Relaxed structures from a DFT study of these cases:
- (ethylcyclopentadienyl)(pyrrolyl)ruthenium adsorbed on bare Mo(110)
- the reaction Ru(EtCp)(NC4H4) → Ru(EtCp)* + NC4H4* (Ru(EtCp)(NC4H4) = (ethylcyclopentadienyl)(pyrrolyl)ruthenium) on bare Mo(110)
- the reaction Ru(EtCp)(NC4H4) → C11H12NRu* + H* (by C-H scission; Ru(EtCp)(NC4H4) = (ethylcyclopentadienyl)(pyrrolyl)ruthenium) on bare Mo(110)

They can include metastable forms and reference structures, such as a clean host or a free molecule. Learned potentials proposed many of the starting structures, and made any amorphous part.

A slab (C11H13Mo64NRu), relaxed in r2SCAN+rVV10 with the first 32 atoms held:
90
Lattice="10.8912 0 0 -3.6304 10.2683 0 0 0 27.5" pbc="T T F"
Mo 0.908 1.284 6
Mo 3.63 1.284 6
Mo 6.353 1.284 6
Mo 9.076 1.284 6
Mo 0 3.851 6
Mo 2.723 3.851 6
Mo 5.446 3.851 6
Mo 8.168 3.851 6
Mo -0.908 6.418 6
Mo 1.815 6.418 6
Mo 4.538 6.418 6
Mo 7.261 6.418 6
Mo -1.815 8.985 6
Mo 0.908 8.985 6
Mo 3.63 8.985 6
Mo 6.353 8.985 6
Mo 0 0 8.223
Mo 2.723 0 8.223
Mo 5.446 0 8.223
Mo 8.168 0 8.223
Mo -0.908 2.567 8.223
Mo 1.815 2.567 8.223
Mo 4.538 2.567 8.223
Mo 7.261 2.567 8.223
Mo -1.815 5.134 8.223
Mo 0.908 5.134 8.223
Mo 3.63 5.134 8.223
Mo 6.353 5.134 8.223
Mo -2.723 7.701 8.223
Mo 0 7.701 8.223
Mo 2.723 7.701 8.223
Mo 5.446 7.701 8.223
Mo 0.913 1.279 10.443
Mo 6.351 1.294 10.422
Mo 2.716 3.854 10.427
Mo -0.926 6.396 10.447
Mo 4.532 6.42 10.446
Mo 0.898 8.966 10.446
Mo 6.361 8.98 10.433
Mo 3.633 1.282 10.462
Mo 9.065 1.296 10.467
Mo 0.009 3.845 10.452
Mo 5.466 3.844 10.476
Mo 8.172 3.854 10.468
Mo 1.801 6.43 10.459
Mo 7.253 6.426 10.459
Mo -1.799 8.973 10.462
Mo 3.63 8.985 10.455
Mo 0.031 0.003 12.564
Mo 2.753 0.007 12.642
Mo -0.865 2.583 12.586
Mo 1.832 2.554 12.589
Mo 4.455 2.666 12.633
Mo -1.813 5.128 12.555
Mo 0.922 5.144 12.565
Mo 3.613 5.156 12.571
Mo 6.351 5.169 12.591
Mo -2.709 7.71 12.58
Mo 2.727 7.743 12.649
Mo 5.419 7.719 12.585
Mo 1.826 10.258 12.624
Mo 4.627 10.259 12.591
Mo -0.016 7.688 12.671
Mo 7.284 2.551 12.806
N 5.594 2.264 14.345
C 7.439 0.984 14.605
Ru 1.035 9.111 14.639
C 5.935 0.848 14.726
H 8.116 0.157 14.885
C 6.606 3.111 14.852
C 7.786 2.335 15.018
H 6.377 4.106 15.219
H -0.42 6.536 15.161
H -2.456 8.393 15.275
H 8.715 2.651 15.473
H 1.671 0.587 15.631
C 0.094 7.36 15.639
H 2.217 6.635 15.741
H 5.609 0.716 15.767
C 1.486 7.39 15.987
C -0.55 8.519 16.195
C -2.021 8.771 16.212
H 0.136 0.079 16.338
C -2.411 10.228 16.405
C 1.713 8.585 16.711
C 0.463 9.28 16.83
H -2.46 8.159 17.01
H 2.667 8.924 17.086
H 0.315 10.232 17.318
H 1.539 0.336 17.38

A slab (C11H13Mo64NRu), relaxed in r2SCAN+rVV10 with the first 32 atoms held:
90
Lattice="10.8912 0 0 -3.6304 10.2683 0 0 0 27.5" pbc="T T F"
Mo 0.908 1.284 6
Mo 3.63 1.284 6
Mo 6.353 1.284 6
Mo 9.076 1.284 6
Mo 0 3.851 6
Mo 2.723 3.851 6
Mo 5.446 3.851 6
Mo 8.168 3.851 6
Mo -0.908 6.418 6
Mo 1.815 6.418 6
Mo 4.538 6.418 6
Mo 7.261 6.418 6
Mo -1.815 8.985 6
Mo 0.908 8.985 6
Mo 3.63 8.985 6
Mo 6.353 8.985 6
Mo 0 0 8.223
Mo 2.723 0 8.223
Mo 5.446 0 8.223
Mo 8.168 0 8.223
Mo -0.908 2.567 8.223
Mo 1.815 2.567 8.223
Mo 4.538 2.567 8.223
Mo 7.261 2.567 8.223
Mo -1.815 5.134 8.223
Mo 0.908 5.134 8.223
Mo 3.63 5.134 8.223
Mo 6.353 5.134 8.223
Mo -2.723 7.701 8.223
Mo 0 7.701 8.223
Mo 2.723 7.701 8.223
Mo 5.446 7.701 8.223
Mo 3.618 1.298 10.443
Mo 6.346 1.281 10.45
Mo 9.061 1.262 10.422
Mo 8.162 3.822 10.425
Mo 4.544 6.414 10.449
Mo -1.813 8.985 10.44
Mo 0.911 9.005 10.427
Mo 0.897 1.299 10.453
Mo -0.001 3.846 10.504
Mo 2.702 3.871 10.473
Mo 5.438 3.85 10.452
Mo -0.881 6.404 10.483
Mo 1.813 6.432 10.451
Mo 7.276 6.401 10.461
Mo 3.632 8.983 10.46
Mo 6.361 8.984 10.452
Mo -0.901 10.241 12.532
Mo 5.437 0.023 12.572
Mo 8.16 0.005 12.565
Mo 9.924 2.52 12.628
Mo 4.528 2.588 12.558
Mo 7.255 2.566 12.573
Mo 6.372 5.13 12.584
Mo 3.638 5.166 12.595
Mo 2.767 7.72 12.551
Mo 5.451 7.693 12.597
Mo 8.137 7.703 12.571
Mo -0.013 7.752 12.604
Mo 7.25 10.262 12.566
Mo 1.802 2.593 12.702
Mo -1.797 5.094 12.704
Mo 0.999 5.181 12.77
H -1.839 6.126 14.313
N 0.288 6.63 14.39
H 2.419 1.63 14.601
C -0.743 5.673 14.626
Ru 0.073 3.489 14.742
H -0.033 0.442 14.972
C 1.578 2.02 15.216
C 0.308 1.364 15.439
H 7.918 1.871 15.539
C 0.94 6.839 15.586
H 1.784 7.515 15.623
H 8.535 0.225 15.68
C -0.671 5.315 16.01
C 1.736 3.025 16.224
C 8.195 1.093 16.255
H 2.585 3.68 16.334
C -0.332 1.987 16.545
H -1.498 4.869 16.544
C 0.38 6.096 16.586
H 7.299 0.794 16.803
C 0.559 2.999 17.006
C 9.276 1.595 17.203
H 0.696 6.087 17.618
H 8.902 2.45 17.776
H 0.349 3.654 17.838
H 9.499 0.815 17.943

A slab (C11H13Mo64NRu), relaxed in r2SCAN+rVV10 with the first 32 atoms held:
90
Lattice="10.8912 0 0 -3.6304 10.2683 0 0 0 27.5" pbc="T T F"
Mo 0.908 1.284 6
Mo 3.63 1.284 6
Mo 6.353 1.284 6
Mo 9.076 1.284 6
Mo 0 3.851 6
Mo 2.723 3.851 6
Mo 5.446 3.851 6
Mo 8.168 3.851 6
Mo -0.908 6.418 6
Mo 1.815 6.418 6
Mo 4.538 6.418 6
Mo 7.261 6.418 6
Mo -1.815 8.985 6
Mo 0.908 8.985 6
Mo 3.63 8.985 6
Mo 6.353 8.985 6
Mo 0 0 8.223
Mo 2.723 0 8.223
Mo 5.446 0 8.223
Mo 8.168 0 8.223
Mo -0.908 2.567 8.223
Mo 1.815 2.567 8.223
Mo 4.538 2.567 8.223
Mo 7.261 2.567 8.223
Mo -1.815 5.134 8.223
Mo 0.908 5.134 8.223
Mo 3.63 5.134 8.223
Mo 6.353 5.134 8.223
Mo -2.723 7.701 8.223
Mo 0 7.701 8.223
Mo 2.723 7.701 8.223
Mo 5.446 7.701 8.223
Mo 0.915 1.272 10.443
Mo 6.365 1.302 10.417
Mo -0.026 3.82 10.406
Mo 5.444 3.845 10.436
Mo -0.902 6.403 10.443
Mo 3.642 1.27 10.452
Mo 9.07 1.283 10.452
Mo 2.713 3.855 10.452
Mo 8.166 3.854 10.452
Mo 1.79 6.415 10.47
Mo 4.52 6.435 10.467
Mo 7.258 6.423 10.459
Mo -1.788 8.959 10.479
Mo 0.902 8.985 10.505
Mo 3.619 9.013 10.451
Mo 6.363 8.985 10.465
Mo 1.806 2.593 12.516
Mo 8.157 0.047 12.556
Mo 5.501 0.065 12.64
Mo -0.895 2.559 12.569
Mo 4.559 2.57 12.557
Mo 7.264 2.595 12.581
Mo 0.818 5.122 12.597
Mo 3.696 5.12 12.611
Mo 6.331 5.148 12.589
Mo 9.068 5.136 12.586
Mo 5.433 7.715 12.61
Mo 8.179 7.659 12.591
Mo -3.625 10.266 12.556
Mo 2.733 0.003 12.694
Mo 2.768 7.802 12.724
Mo -0.025 7.652 12.794
N 2.814 6.168 14.194
H 2.001 0.906 14.482
C 1.397 6.114 14.519
C 3.42 7.314 14.779
Ru 0.732 9.24 14.769
H 1.109 5.131 14.948
C 2.813 0.458 15.12
H 4.4 2.067 15.123
H 4.434 7.206 15.16
C 1.137 7.254 15.431
C 4.025 1.135 15.529
C 2.384 7.992 15.56
H 7.238 0.62 15.79
H 6.633 2.255 16.007
H -1.901 8.985 16.028
C -1.048 9.646 16.038
H 0.481 7.059 16.272
C 6.933 1.351 16.543
H 2.676 8.523 16.459
C 4.56 0.452 16.644
C 0.046 9.64 16.94
H 7.8 1.603 17.156
C 5.799 0.805 17.403
H 0.212 8.915 17.726
H 2.505 10.192 17.96
H 5.527 1.545 18.166

A slab (C11H13Mo64NRu), relaxed in r2SCAN+rVV10 with the first 32 atoms held:
90
Lattice="10.8912 0 0 -3.6304 10.2683 0 0 0 27.5" pbc="T T F"
Mo 0.908 1.284 6
Mo 3.63 1.284 6
Mo 6.353 1.284 6
Mo 9.076 1.284 6
Mo 0 3.851 6
Mo 2.723 3.851 6
Mo 5.446 3.851 6
Mo 8.168 3.851 6
Mo -0.908 6.418 6
Mo 1.815 6.418 6
Mo 4.538 6.418 6
Mo 7.261 6.418 6
Mo -1.815 8.985 6
Mo 0.908 8.985 6
Mo 3.63 8.985 6
Mo 6.353 8.985 6
Mo 0 0 8.223
Mo 2.723 0 8.223
Mo 5.446 0 8.223
Mo 8.168 0 8.223
Mo -0.908 2.567 8.223
Mo 1.815 2.567 8.223
Mo 4.538 2.567 8.223
Mo 7.261 2.567 8.223
Mo -1.815 5.134 8.223
Mo 0.908 5.134 8.223
Mo 3.63 5.134 8.223
Mo 6.353 5.134 8.223
Mo -2.723 7.701 8.223
Mo 0 7.701 8.223
Mo 2.723 7.701 8.223
Mo 5.446 7.701 8.223
Mo 0.921 1.274 10.443
Mo 6.357 1.273 10.422
Mo 9.09 1.295 10.44
Mo 2.726 3.843 10.439
Mo 8.183 3.863 10.434
Mo -0.922 6.397 10.432
Mo 4.531 6.418 10.446
Mo 3.646 1.276 10.479
Mo 0.016 3.84 10.454
Mo 5.453 3.847 10.465
Mo 1.81 6.422 10.462
Mo 7.249 6.427 10.456
Mo -1.809 8.978 10.459
Mo 0.901 8.969 10.465
Mo 3.628 8.988 10.468
Mo 6.335 8.996 10.458
Mo 9.07 5.124 12.533
Mo 1.841 2.536 12.596
Mo -0.854 2.571 12.573
Mo 7.281 2.556 12.607
Mo 0.924 5.127 12.56
Mo 3.627 5.127 12.584
Mo 6.34 5.165 12.583
Mo -2.709 7.698 12.577
Mo -0.036 7.662 12.642
Mo 2.728 7.709 12.642
Mo 5.402 7.7 12.587
Mo -3.612 10.264 12.568
Mo -0.89 10.267 12.65
Mo 8.216 0.033 12.744
Mo 4.489 2.638 12.675
Mo 1.83 10.245 12.665
N 5.738 1.935 14.257
Ru 0.929 8.978 14.624
C 6.916 2.631 14.681
C 7.362 0.317 14.818
C 5.872 0.531 14.815
C 7.973 1.636 14.8
H -0.389 6.293 15.149
H -2.55 8.017 15.133
H 8.932 1.864 15.251
H 6.833 3.53 15.281
H 4.149 9.785 15.424
H 1.382 0.25 15.502
C 0.05 7.158 15.629
H 5.436 0.611 15.817
H 2.207 6.575 15.835
C 1.418 7.285 16.035
C -0.687 8.287 16.119
C -2.172 8.433 16.081
H 7.123 9.884 16.144
C -2.682 9.853 16.257
C 1.534 8.5 16.746
C 0.244 9.124 16.788
H -2.594 7.786 16.861
H 2.446 8.902 17.162
H -2.433 10.25 17.244
H 0.011 10.067 17.26

A slab (C11H13Mo64NRu), relaxed in r2SCAN+rVV10 with the first 32 atoms held:
90
Lattice="10.8912 0 0 -3.6304 10.2683 0 0 0 27.5" pbc="T T F"
Mo 0.908 1.284 6
Mo 3.63 1.284 6
Mo 6.353 1.284 6
Mo 9.076 1.284 6
Mo 0 3.851 6
Mo 2.723 3.851 6
Mo 5.446 3.851 6
Mo 8.168 3.851 6
Mo -0.908 6.418 6
Mo 1.815 6.418 6
Mo 4.538 6.418 6
Mo 7.261 6.418 6
Mo -1.815 8.985 6
Mo 0.908 8.985 6
Mo 3.63 8.985 6
Mo 6.353 8.985 6
Mo 0 0 8.223
Mo 2.723 0 8.223
Mo 5.446 0 8.223
Mo 8.168 0 8.223
Mo -0.908 2.567 8.223
Mo 1.815 2.567 8.223
Mo 4.538 2.567 8.223
Mo 7.261 2.567 8.223
Mo -1.815 5.134 8.223
Mo 0.908 5.134 8.223
Mo 3.63 5.134 8.223
Mo 6.353 5.134 8.223
Mo -2.723 7.701 8.223
Mo 0 7.701 8.223
Mo 2.723 7.701 8.223
Mo 5.446 7.701 8.223
Mo 3.632 1.265 10.443
Mo 9.074 1.283 10.45
Mo -0.005 3.855 10.441
Mo 7.278 6.431 10.43
Mo 3.625 8.984 10.444
Mo 0.905 1.286 10.46
Mo 6.345 1.284 10.454
Mo 2.73 3.848 10.469
Mo 5.435 3.846 10.455
Mo 8.165 3.854 10.452
Mo -0.904 6.418 10.455
Mo 1.824 6.409 10.459
Mo 4.541 6.418 10.458
Mo -1.817 8.985 10.461
Mo 0.907 8.985 10.457
Mo 6.349 8.986 10.46
Mo 5.433 0.015 12.596
Mo 8.164 0.002 12.586
Mo 4.561 2.547 12.637
Mo 7.288 2.55 12.59
Mo 1.773 2.556 12.551
Mo 9.968 2.567 12.591
Mo -1.802 5.124 12.596
Mo 0.879 5.127 12.593
Mo 6.341 5.139 12.586
Mo -2.721 7.703 12.584
Mo -0.001 7.7 12.589
Mo 2.731 7.688 12.582
Mo 5.436 7.744 12.578
Mo -3.628 10.262 12.597
Mo -0.915 10.256 12.592
Mo 3.612 5.144 12.662
H 6.308 4.525 14.421
N 4.25 3.746 14.458
C 5.172 4.86 14.588
H 5.313 0.194 15.123
H 7.664 1.736 15.515
H 2.564 3.083 15.632
C 3.411 3.752 15.591
C 4.897 5.472 15.873
H 2.08 8.206 16.05
C 5.339 0.062 16.22
H 3.546 9.179 16.19
H 5.413 6.338 16.256
C 7.081 1.994 16.393
Ru 5.371 3.381 16.358
C 3.749 4.845 16.428
C 2.518 9.077 16.546
H 0.665 10.208 16.524
C 5.906 1.296 16.833
H 8.155 3.782 17.187
C 7.344 3.074 17.276
H 3.224 5.139 17.324
H 2.541 8.893 17.623
C 5.431 1.984 17.993
C 6.308 3.089 18.261
H 4.556 1.714 18.566
H 6.216 3.79 19.077

A slab (C11H13Mo64NRu), relaxed in r2SCAN+rVV10 with the first 32 atoms held:
90
Lattice="10.8912 0 0 -3.6304 10.2683 0 0 0 27.5" pbc="T T F"
Mo 0.908 1.284 6
Mo 3.63 1.284 6
Mo 6.353 1.284 6
Mo 9.076 1.284 6
Mo 0 3.851 6
Mo 2.723 3.851 6
Mo 5.446 3.851 6
Mo 8.168 3.851 6
Mo -0.908 6.418 6
Mo 1.815 6.418 6
Mo 4.538 6.418 6
Mo 7.261 6.418 6
Mo -1.815 8.985 6
Mo 0.908 8.985 6
Mo 3.63 8.985 6
Mo 6.353 8.985 6
Mo 0 0 8.223
Mo 2.723 0 8.223
Mo 5.446 0 8.223
Mo 8.168 0 8.223
Mo -0.908 2.567 8.223
Mo 1.815 2.567 8.223
Mo 4.538 2.567 8.223
Mo 7.261 2.567 8.223
Mo -1.815 5.134 8.223
Mo 0.908 5.134 8.223
Mo 3.63 5.134 8.223
Mo 6.353 5.134 8.223
Mo -2.723 7.701 8.223
Mo 0 7.701 8.223
Mo 2.723 7.701 8.223
Mo 5.446 7.701 8.223
Mo 2.727 3.847 10.446
Mo -0.908 6.418 10.448
Mo 4.542 6.415 10.448
Mo 0.905 8.986 10.448
Mo 0.91 1.285 10.457
Mo 3.634 1.283 10.451
Mo 6.354 1.284 10.45
Mo 9.079 1.282 10.456
Mo 0 3.851 10.456
Mo 5.43 3.864 10.459
Mo 8.167 3.85 10.45
Mo 1.831 6.406 10.462
Mo 7.26 6.416 10.454
Mo -1.818 8.983 10.456
Mo 3.628 8.987 10.455
Mo 6.351 8.983 10.457
Mo 5.443 0.004 12.587
Mo 8.173 0.006 12.595
Mo 10.887 0.002 12.6
Mo 1.804 2.544 12.573
Mo 4.526 2.561 12.575
Mo 7.26 2.558 12.576
Mo 9.977 2.56 12.595
Mo -1.81 5.134 12.575
Mo 0.894 5.13 12.567
Mo 6.345 5.145 12.59
Mo -2.714 7.703 12.591
Mo -0.008 7.705 12.587
Mo 2.713 7.724 12.562
Mo 5.463 7.723 12.572
Mo -0.903 10.26 12.596
Mo 3.643 5.117 12.714
N 3.27 5.346 14.894
H 7.237 4.937 15.037
H 3.439 7.488 15.138
H 6.203 2.362 15.433
H 2.863 3.308 15.443
C 3.216 6.54 15.616
C 2.924 4.33 15.785
C 6.827 5.028 16.041
H 8.625 2.486 16.06
H 7.958 0.886 16.371
H 6.896 7.232 16.396
C 6.497 2.485 16.485
Ru 4.709 5.292 16.556
C 7.911 1.934 16.676
C 6.664 6.243 16.764
C 6.404 3.929 16.853
C 2.784 6.289 16.941
C 2.603 4.882 17.05
H 5.778 1.908 17.073
H 8.231 2.01 17.718
H 2.621 7.032 17.704
H 2.269 4.33 17.914
C 6.136 5.908 18.049
C 5.979 4.485 18.103
H 5.894 6.603 18.839
H 5.597 3.921 18.941

A slab (C11H13Mo64NRu), relaxed in r2SCAN+rVV10 with the first 32 atoms held:
90
Lattice="10.8912 0 0 -3.6304 10.2683 0 0 0 27.5" pbc="T T F"
Mo 0.908 1.284 6
Mo 3.63 1.284 6
Mo 6.353 1.284 6
Mo 9.076 1.284 6
Mo 0 3.851 6
Mo 2.723 3.851 6
Mo 5.446 3.851 6
Mo 8.168 3.851 6
Mo -0.908 6.418 6
Mo 1.815 6.418 6
Mo 4.538 6.418 6
Mo 7.261 6.418 6
Mo -1.815 8.985 6
Mo 0.908 8.985 6
Mo 3.63 8.985 6
Mo 6.353 8.985 6
Mo 0 0 8.223
Mo 2.723 0 8.223
Mo 5.446 0 8.223
Mo 8.168 0 8.223
Mo -0.908 2.567 8.223
Mo 1.815 2.567 8.223
Mo 4.538 2.567 8.223
Mo 7.261 2.567 8.223
Mo -1.815 5.134 8.223
Mo 0.908 5.134 8.223
Mo 3.63 5.134 8.223
Mo 6.353 5.134 8.223
Mo -2.723 7.701 8.223
Mo 0 7.701 8.223
Mo 2.723 7.701 8.223
Mo 5.446 7.701 8.223
Mo 0.914 1.28 10.436
Mo 6.351 1.305 10.443
Mo 2.733 3.842 10.447
Mo 8.17 3.859 10.447
Mo -0.922 6.395 10.431
Mo 1.808 6.418 10.45
Mo 4.53 6.421 10.435
Mo 7.246 6.443 10.444
Mo 6.352 8.987 10.436
Mo 3.622 1.288 10.463
Mo 9.052 1.302 10.475
Mo 0.02 3.834 10.452
Mo 5.471 3.829 10.485
Mo -1.812 8.976 10.457
Mo 0.91 8.984 10.478
Mo 3.637 8.988 10.461
Mo -1.797 5.129 12.52
Mo 2.707 0.018 12.646
Mo -0.838 2.546 12.567
Mo 1.847 2.553 12.613
Mo 0.92 5.105 12.585
Mo 3.586 5.182 12.578
Mo 6.301 5.19 12.57
Mo -0.039 7.647 12.612
Mo 5.414 7.719 12.605
Mo 8.14 7.701 12.577
Mo 4.588 10.22 12.562
Mo -3.597 10.267 12.572
Mo 1.809 10.26 12.624
Mo 4.503 2.623 12.654
Mo 2.739 7.692 12.659
Mo 7.304 2.61 12.921
Ru 0.811 8.918 14.428
N 5.809 2.659 14.528
C 6.595 3.839 14.63
H 6.096 4.82 14.761
C 6.656 1.6 14.877
H 6.257 0.601 15.013
C 7.913 3.489 15.064
C 7.948 2.085 15.198
H 8.703 4.184 15.311
H 8.787 1.485 15.515
H 2.638 1.691 15.531
H -2.366 9.812 15.56
H -1.119 7.251 16.048
H 1.496 6.622 16.214
C -0.306 7.944 16.206
C 1.072 7.611 16.296
C -0.442 9.36 16.345
C 2.063 1.362 16.403
H 1.092 1.86 16.361
C -1.733 10.118 16.404
C 1.801 8.818 16.515
H 2.871 8.892 16.64
C 0.867 9.887 16.557
H 4.725 0.661 16.717
H 2.582 1.709 17.3
H -2.271 9.807 17.309

A slab (C11H13Mo64NRu), relaxed in r2SCAN+rVV10 with the first 32 atoms held:
90
Lattice="10.8912 0 0 -3.6304 10.2683 0 0 0 27.5" pbc="T T F"
Mo 0.908 1.284 6
Mo 3.63 1.284 6
Mo 6.353 1.284 6
Mo 9.076 1.284 6
Mo 0 3.851 6
Mo 2.723 3.851 6
Mo 5.446 3.851 6
Mo 8.168 3.851 6
Mo -0.908 6.418 6
Mo 1.815 6.418 6
Mo 4.538 6.418 6
Mo 7.261 6.418 6
Mo -1.815 8.985 6
Mo 0.908 8.985 6
Mo 3.63 8.985 6
Mo 6.353 8.985 6
Mo 0 0 8.223
Mo 2.723 0 8.223
Mo 5.446 0 8.223
Mo 8.168 0 8.223
Mo -0.908 2.567 8.223
Mo 1.815 2.567 8.223
Mo 4.538 2.567 8.223
Mo 7.261 2.567 8.223
Mo -1.815 5.134 8.223
Mo 0.908 5.134 8.223
Mo 3.63 5.134 8.223
Mo 6.353 5.134 8.223
Mo -2.723 7.701 8.223
Mo 0 7.701 8.223
Mo 2.723 7.701 8.223
Mo 5.446 7.701 8.223
Mo 6.356 1.317 10.426
Mo -0.011 3.837 10.438
Mo 5.449 3.867 10.434
Mo -0.912 6.393 10.425
Mo -1.811 8.96 10.441
Mo 3.632 9.005 10.442
Mo 6.356 8.979 10.442
Mo 0.923 1.27 10.458
Mo 3.627 1.295 10.465
Mo 9.081 1.283 10.455
Mo 2.733 3.849 10.485
Mo 8.164 3.853 10.452
Mo 1.818 6.407 10.464
Mo 4.527 6.425 10.457
Mo 7.257 6.42 10.451
Mo 0.91 8.982 10.476
Mo 5.52 0.016 12.622
Mo 8.185 0.015 12.564
Mo 7.254 2.571 12.574
Mo 9.969 2.56 12.581
Mo -1.813 5.13 12.572
Mo 0.849 5.141 12.642
Mo 3.697 5.165 12.645
Mo 6.341 5.151 12.571
Mo -0.052 7.672 12.637
Mo 5.468 7.73 12.562
Mo 8.159 7.694 12.575
Mo -3.615 10.242 12.589
Mo 1.802 2.547 12.677
Mo 4.544 2.542 12.692
Mo 2.736 7.698 12.685
Mo -0.857 10.244 12.696
H 0.301 1.64 13.71
C 2.893 1.779 14.36
Ru 0.944 8.979 14.395
N 2.762 5.966 14.463
H 1.403 4.336 14.85
C 4.139 2.296 14.948
C 1.532 5.422 14.891
C 2.723 0.465 14.998
H 4.381 3.359 15.014
C 2.859 7.211 15.082
H -1.877 10.266 15.136
H 3.826 7.693 15.153
H 7.035 2.776 15.405
H 7.438 1.054 15.458
C 0.918 6.283 15.807
C 3.814 0.242 15.928
C 4.666 1.367 15.883
C 1.738 7.419 15.952
C 7.138 1.91 16.07
H 0.006 6.07 16.345
C 5.823 1.62 16.793
H 7.945 2.128 16.772
H 1.727 8.1 16.792
H 0.125 9.856 16.792
H 5.577 2.478 17.432
H 5.949 0.763 17.461

A slab (C11H13Mo64NRu), relaxed in r2SCAN+rVV10 with the first 32 atoms held:
90
Lattice="10.8912 0 0 -3.6304 10.2683 0 0 0 27.5" pbc="T T F"
Mo 0.908 1.284 6
Mo 3.63 1.284 6
Mo 6.353 1.284 6
Mo 9.076 1.284 6
Mo 0 3.851 6
Mo 2.723 3.851 6
Mo 5.446 3.851 6
Mo 8.168 3.851 6
Mo -0.908 6.418 6
Mo 1.815 6.418 6
Mo 4.538 6.418 6
Mo 7.261 6.418 6
Mo -1.815 8.985 6
Mo 0.908 8.985 6
Mo 3.63 8.985 6
Mo 6.353 8.985 6
Mo 0 0 8.223
Mo 2.723 0 8.223
Mo 5.446 0 8.223
Mo 8.168 0 8.223
Mo -0.908 2.567 8.223
Mo 1.815 2.567 8.223
Mo 4.538 2.567 8.223
Mo 7.261 2.567 8.223
Mo -1.815 5.134 8.223
Mo 0.908 5.134 8.223
Mo 3.63 5.134 8.223
Mo 6.353 5.134 8.223
Mo -2.723 7.701 8.223
Mo 0 7.701 8.223
Mo 2.723 7.701 8.223
Mo 5.446 7.701 8.223
Mo 9.066 1.247 10.421
Mo 8.164 3.829 10.432
Mo 1.82 6.44 10.441
Mo 7.275 6.407 10.448
Mo 0.905 9.003 10.427
Mo 6.343 8.978 10.438
Mo 0.899 1.292 10.468
Mo 3.613 1.298 10.455
Mo 6.343 1.283 10.452
Mo 0.008 3.846 10.491
Mo 2.711 3.871 10.458
Mo 5.44 3.851 10.453
Mo -0.883 6.411 10.468
Mo 4.545 6.414 10.452
Mo -1.82 8.998 10.459
Mo 3.63 8.985 10.456
Mo 2.766 7.738 12.547
Mo 8.137 7.686 12.529
Mo 5.428 0.014 12.579
Mo 7.223 2.544 12.585
Mo 9.891 2.497 12.631
Mo 4.523 2.589 12.574
Mo 6.37 5.129 12.579
Mo 3.642 5.153 12.587
Mo -0.018 7.723 12.645
Mo 5.451 7.691 12.577
Mo -0.86 10.252 12.593
Mo 4.531 10.265 12.571
Mo 10.862 0.012 12.704
Mo 1.794 2.571 12.732
Mo -1.804 5.107 12.668
Mo 1.02 5.229 12.687
N 0.232 6.545 14.438
C 1.659 0.73 14.512
Ru -0.051 3.599 14.454
H -1.881 6.003 14.477
H 2.622 0.183 14.706
C -0.824 5.626 14.76
C 0.434 0.048 14.962
H 7.591 9.235 15.021
C 1.602 2.089 15.137
H 2.518 2.586 15.437
C 1.08 6.556 15.538
H 1.975 7.161 15.517
C -0.315 0.907 15.785
H 8.057 2.124 15.771
H 5.202 9.988 15.916
C 0.409 2.124 15.972
C -0.608 5.136 16.091
C 9.319 0.518 16.488
C 0.608 5.751 16.542
C 8.341 1.664 16.722
H -1.372 4.701 16.719
H 0.323 2.702 16.885
H 7.436 1.306 17.214
H 8.782 2.44 17.352
H 9.595 0.073 17.454
H 1.071 5.616 17.507
